Relaxed structures from a DFT study of the aqueous cleavage of the Hf-O bond of Hf(OH)3-OZr(OH)3 (a cluster model of doped or mixed HfO2) by acid hydrolysis with H3O⁺; 3 further explicit waters, hydrolysis

They can include metastable forms and fragments. Learned potentials proposed many of the starting structures.

The reactants' complex (15 H, 1 Hf, 11 O and 1 Zr atoms, charge +1, singlet), relaxed in B3LYP-D4 in a continuum of water:
28
pbc="F F F"
O 0.24 3.54 1.91
Zr -0.361 2.093 0.737
O -2.286 2.618 0.533
O 0.933 2.522 -0.811
O -0.859 0.379 -0.568
Hf 0.251 -1.228 -1.457
O 1.438 -1.019 0.469
O -0.885 -2.613 -0.162
O 1.391 0.475 -2.231
O 1.645 -2.487 -2.024
O -1.557 -1.571 2.113
O -1.056 -1.458 -2.936
O 0.107 0.566 2.07
H 0.596 4.208 2.504
H -2.665 3.387 0.982
H 1.614 3.203 -0.707
H 1.018 -0.472 1.201
H -1.162 -2.255 0.751
H 1.286 1.358 -1.702
H 2.504 -2.917 -2.09
H 1.842 -1.803 0.87
H 2.328 0.356 -2.451
H -0.968 -0.773 2.185
H -1.349 -2.12 2.884
H -1.072 -2.095 -3.663
H -1.807 0.337 -0.771
H 0.499 0.809 2.922
H -1.664 -3.04 -0.555

The products' complex (15 H, 1 Hf, 11 O and 1 Zr atoms, charge +1, singlet), relaxed in B3LYP-D4 in a continuum of water:
28
pbc="F F F"
O -2.243 0.819 0.37
Zr -1.529 1.816 -1.273
O -1.732 3.641 -0.626
O 0.515 1.799 -1.411
O -2.611 1.975 -2.962
Hf 1.023 -1.828 0.913
O 0.519 -3.027 2.416
O 1.793 -0.207 -0.428
O 2.457 -2.975 0.141
O 2.514 -0.83 2.367
O -0.52 -2.183 -0.367
O -0.205 -0.115 1.678
O -1.312 -0.336 -1.997
H -2.86 1.261 0.972
H -1.832 4.548 -0.319
H 2.282 -0.789 3.31
H 1.001 2.629 -1.296
H 1.288 0.598 -0.801
H 0.226 0.642 2.102
H 2.875 0.042 2.136
H -0.036 -2.92 3.198
H 3.021 -2.891 -0.639
H -1.27 -2.745 -0.125
H -0.994 -1.07 -1.37
H -1.024 0.238 1.189
H -2.952 2.828 -3.267
H -0.893 -0.495 -2.856
H 2.498 -0.424 -1.055
